Relaxed structures from a DFT study of these cases:
- cleavage on the (100) plane of ZrC (Fm-3m)
- the (100) surface of ZrC (Fm-3m); cut between atomic planes 2.36 Å apart, with Zr and C outermost on both sides

They can include metastable forms, forms that only their symmetry keeps from distorting, and reference structures, such as a clean host or a free molecule. Many lattices were held, and may come from another functional. Learned potentials proposed many of the starting structures, and made any amorphous part.

The crystal (ZrC), relaxed in r2SCAN with the lattice free:
{"group": "Fm-3m", "cell": {"a": 4.712}, "sites": [["C", "4b", 0, 0, 0.5], ["Zr", "4a", 0, 0, 0]]}

A slab (7 C and 7 Zr atoms), relaxed in r2SCAN with the first 2 atoms held:
14
Lattice="3.3319 0 0 0 3.3319 0 0 0 26.6" pbc="T T F"
Zr 3.332 0 13.318
C 1.666 1.666 13.318
Zr 1.663 1.663 6.334
C 3.329 3.329 6.278
C 1.664 1.664 8.586
Zr 3.33 3.33 8.619
Zr 1.664 1.665 10.967
C 3.331 3.331 10.954
C 0.001 0.001 15.682
Zr 1.667 1.667 15.669
Zr 0.001 0.002 18.016
C 1.668 1.668 18.049
Zr 1.668 1.668 20.301
C 0.002 0.002 20.358

The crystal (ZrC), relaxed in PBEsol with the lattice free:
{"group": "Fm-3m", "cell": {"a": 4.671}, "sites": [["C", "4b", 0, 0, 0.5], ["Zr", "4a", 0, 0, 0]]}

The crystal (ZrC), relaxed in RPBE with the lattice free:
{"group": "Fm-3m", "cell": {"a": 4.734}, "sites": [["C", "4b", 0, 0, 0.5], ["Zr", "4a", 0, 0, 0]]}
